Relaxed structures: Fm-3m TiN(100) on R-3m SrNiF6(11-20)

6 cells of TiN(100) on 2 of SrNiF6(11-20), with [03-1] along [0001]; the film is strained by +3.0% and −3.0% in the plane and +0.1% along its normal. The learned potential PET-MAD placed the film on the substrate, for up to three pairs of terminations. DFT then relaxed up to 6 Å on each side of the interface, with the rest of the substrate held and the rest of the film rigid, and the same atoms of each slab alone.

The interface (72 F, 36 N, 12 Ni, 12 Sr and 36 Ti atoms), relaxed in r2SCAN+rVV10:
168
Lattice="3.1424 5.8058 0 -6.1036 5.8058 0 0 0 48" pbc="T T F"
F -4.9 5.128 7.276
F -0.277 5.128 7.276
F -2.716 6.511 7.259
F 1.907 6.511 7.259
F -2.979 4.227 8.432
F 1.644 4.227 8.432
Ni -3.794 5.814 8.462
Ni 0.829 5.814 8.462
F -4.609 7.401 8.459
F 0.014 7.401 8.459
Sr -0.744 2.912 8.666
Sr -2.224 8.718 8.666
F -4.88 5.171 9.744
F -0.257 5.171 9.744
F -2.683 6.445 9.728
F 1.94 6.445 9.728
F 0.445 2.3 10.882
F -1.943 3.526 10.874
F -1.035 8.105 10.882
F -3.423 9.331 10.874
Ni -3.054 2.907 12.113
Ni 1.569 2.907 12.113
F -3.8 4.515 12.11
F 0.823 4.515 12.11
Sr -1.486 5.809 12.071
Sr 3.137 5.809 12.071
F -3.787 7.105 12.096
F 0.836 7.105 12.096
F 0.437 2.296 13.333
F -1.918 3.51 13.333
F -1.043 8.102 13.333
F -3.398 9.315 13.333
F -4.926 5.199 14.399
F -0.303 5.199 14.399
F -2.658 6.412 14.399
F 1.965 6.412 14.399
Sr -0.74 2.903 15.627
F -3.057 4.187 15.627
F 1.566 4.187 15.627
Ni -3.792 5.806 15.627
Ni 0.831 5.806 15.627
F -4.527 7.424 15.627
F 0.095 7.424 15.627
Sr -2.221 8.709 15.627
F -4.926 5.199 16.854
F -0.303 5.199 16.854
F -2.658 6.412 16.854
F 1.965 6.412 16.854
F 0.437 2.296 17.92
F -1.918 3.51 17.92
F -1.043 8.102 17.92
F -3.398 9.315 17.92
Sr 0 0 19.148
Ni -3.052 2.903 19.148
Ni 1.571 2.903 19.148
F -3.787 4.521 19.148
F 0.836 4.521 19.148
Sr -1.481 5.806 19.148
F -3.797 7.09 19.148
F 0.826 7.09 19.148
F 0.437 2.296 20.375
F -1.918 3.51 20.375
F -1.043 8.102 20.375
F -3.398 9.315 20.375
F -4.926 5.199 21.441
F -0.303 5.199 21.441
F -2.658 6.412 21.441
F 1.965 6.412 21.441
Sr -2.271 8.729 22.408
Sr -0.77 2.806 22.538
F 1.624 4.091 22.616
F -2.966 4.185 22.624
Ni 0.835 5.694 22.693
Ni -3.755 5.769 22.709
F -4.571 7.351 22.826
F -0.071 7.263 22.934
F -4.833 4.977 23.977
F 1.941 6.311 23.974
F -2.614 6.496 24.04
F -0.152 4.844 24.062
F -2.598 3.034 24.889
F -0.076 2.213 25.545
Sr -0.752 6.84 25.456
F -3.99 9.292 25.488
Ni 0.441 3.865 25.958
Sr -2.757 11.39 26.016
F -1.443 9.037 26.35
F -1.274 4.548 26.397
F 1.008 5.525 26.445
Ni -2.893 3.767 26.457
F -0.134 1.086 28.217
F -3.189 4.233 28.212
F -3.235 6.938 28.168
F -0.212 7.05 28.177
F -3.164 9.955 28.213
F -0.003 3.848 28.292
Ti -0.19 1.141 30.034
Ti -3.205 6.964 29.953
Ti -0.134 6.953 29.979
Ti -3.17 9.849 30.007
Ti -3.224 4.056 30.121
Ti -0.13 4.056 30.051
N -1.715 2.593 30.218
N -4.757 5.506 30.231
N -1.66 5.506 30.214
N 1.394 5.509 30.215
N -4.7 8.393 30.24
N -1.657 8.409 30.207
N -0.184 1.146 32.237
N -3.233 4.049 32.226
N -0.151 4.046 32.243
N -3.201 6.949 32.244
N -0.123 6.953 32.239
N -3.173 9.856 32.238
Ti -1.708 2.591 32.272
Ti 1.39 2.59 32.279
Ti -4.764 5.503 32.27
Ti -1.674 5.51 32.276
Ti 1.401 5.5 32.28
Ti -1.656 8.401 32.275
Ti -3.234 4.045 34.347
Ti -0.186 1.145 34.361
N -1.709 2.594 34.416
N 1.373 2.594 34.42
Ti -0.148 4.05 34.367
N -4.761 5.499 34.416
N -1.679 5.499 34.417
N 1.403 5.498 34.418
Ti -0.127 6.946 34.369
Ti -3.199 6.951 34.375
N -1.651 8.4 34.417
Ti -3.179 9.851 34.371
N -0.182 1.143 36.505
Ti -1.71 2.595 36.533
Ti 1.372 2.595 36.533
N -3.233 4.046 36.505
N -0.152 4.046 36.505
Ti -4.762 5.498 36.533
Ti -1.68 5.498 36.533
Ti 1.402 5.498 36.533
N -3.203 6.949 36.505
N -0.121 6.949 36.505
Ti -1.65 8.401 36.533
N -3.173 9.851 36.505
Ti -0.184 1.143 38.614
N -1.707 2.594 38.633
N 1.375 2.594 38.633
Ti -3.235 4.045 38.614
Ti -0.153 4.045 38.614
N -4.759 5.497 38.633
N -1.677 5.497 38.633
N 1.405 5.497 38.633
Ti -3.205 6.948 38.614
Ti -0.123 6.948 38.614
N -1.647 8.4 38.633
Ti -3.175 9.851 38.614
Ti -1.707 2.594 40.614
Ti 1.375 2.594 40.614
Ti -4.759 5.497 40.614
Ti -1.677 5.497 40.614
Ti 1.405 5.497 40.614
Ti -1.647 8.399 40.614
N -0.179 1.144 40.793
N -3.231 4.047 40.793
N -0.149 4.047 40.793
N -3.201 6.95 40.793
N -0.119 6.95 40.793
N -3.171 9.852 40.793

The strained slab of Fm-3m TiN(100) alone (36 N and 36 Ti atoms), relaxed in r2SCAN+rVV10:
72
Lattice="3.1424 5.8058 0 -6.1036 5.8058 0 0 0 24" pbc="T T F"
N -1.747 2.564 6.676
N 1.335 2.564 6.675
N -4.799 5.467 6.675
N -1.717 5.467 6.675
N 1.365 5.467 6.676
N -1.687 8.37 6.675
Ti -0.221 1.112 6.844
Ti -3.273 4.015 6.844
Ti -0.191 4.015 6.844
Ti -3.243 6.918 6.844
Ti -0.161 6.918 6.844
Ti -3.213 9.821 6.844
N -0.221 1.112 8.819
N -3.273 4.015 8.819
N -0.191 4.015 8.819
N -3.243 6.918 8.819
N -0.161 6.918 8.819
N -3.213 9.821 8.819
Ti -1.747 2.564 8.864
Ti 1.335 2.564 8.864
Ti -4.799 5.467 8.864
Ti -1.717 5.467 8.864
Ti 1.365 5.467 8.864
Ti -1.687 8.37 8.864
Ti -0.221 1.112 10.914
Ti -3.273 4.015 10.914
Ti -0.191 4.015 10.914
Ti -3.243 6.918 10.914
Ti -0.161 6.918 10.914
Ti -3.213 9.821 10.914
N -1.747 2.564 10.971
N 1.335 2.564 10.971
N -4.799 5.467 10.971
N -1.717 5.467 10.971
N 1.365 5.467 10.971
N -1.687 8.37 10.971
N -0.22 1.112 13.043
N -3.271 4.015 13.043
N -0.189 4.015 13.043
N -3.241 6.918 13.043
N -0.159 6.918 13.043
N -3.211 9.821 13.043
Ti -1.748 2.565 13.071
Ti 1.334 2.565 13.071
Ti -4.8 5.468 13.071
Ti -1.718 5.468 13.071
Ti 1.364 5.468 13.071
Ti -1.688 8.37 13.071
Ti -0.222 1.112 15.152
N -1.745 2.564 15.171
N 1.337 2.564 15.171
Ti -3.273 4.015 15.152
Ti -0.191 4.015 15.152
N -4.797 5.466 15.171
N -1.715 5.466 15.171
N 1.367 5.466 15.171
Ti -3.243 6.918 15.152
Ti -0.161 6.918 15.152
N -1.685 8.369 15.171
Ti -3.213 9.821 15.152
Ti -1.745 2.563 17.152
Ti 1.337 2.563 17.152
Ti -4.797 5.466 17.152
Ti -1.715 5.466 17.152
Ti 1.367 5.466 17.152
Ti -1.685 8.369 17.152
N -0.217 1.113 17.331
N -3.269 4.016 17.331
N -0.187 4.016 17.331
N -3.239 6.919 17.331
N -0.157 6.919 17.331
N -3.209 9.822 17.331
